Relaxed structures from a DFT study of gaseous AsO(OH); name: hydroxooxoarsenic

They can include metastable forms and fragments. An ion may have rearranged or come apart. Learned potentials proposed many of the starting structures.

The neutral form of AsO(OH) (1 As, 1 H and 2 O atoms, singlet), relaxed in ωB97X-D3(BJ):
4
pbc="F F F"
As -0.506 -0.747 0.547
O 0.677 -1.402 -0.323
O -0.443 0.98 0.201
H 0.272 1.169 -0.424

The cation of AsO(OH) (1 As, 1 H and 2 O atoms, charge +1, doublet), relaxed in ωB97X-D3(BJ):
4
pbc="F F F"
As 1.042 -0.338 0.11
O 0.283 0.198 1.553
O -0.231 -0.106 -0.976
H -1.093 0.246 -0.687

The anion of AsO(OH) (1 As, 1 H and 2 O atoms, charge -1, doublet), relaxed in ωB97X-D3(BJ):
4
pbc="F F F"
As 0.466 0.918 -0.424
O 0.641 0.732 1.231
O -0.502 -0.627 -0.84
H -0.605 -1.024 0.034
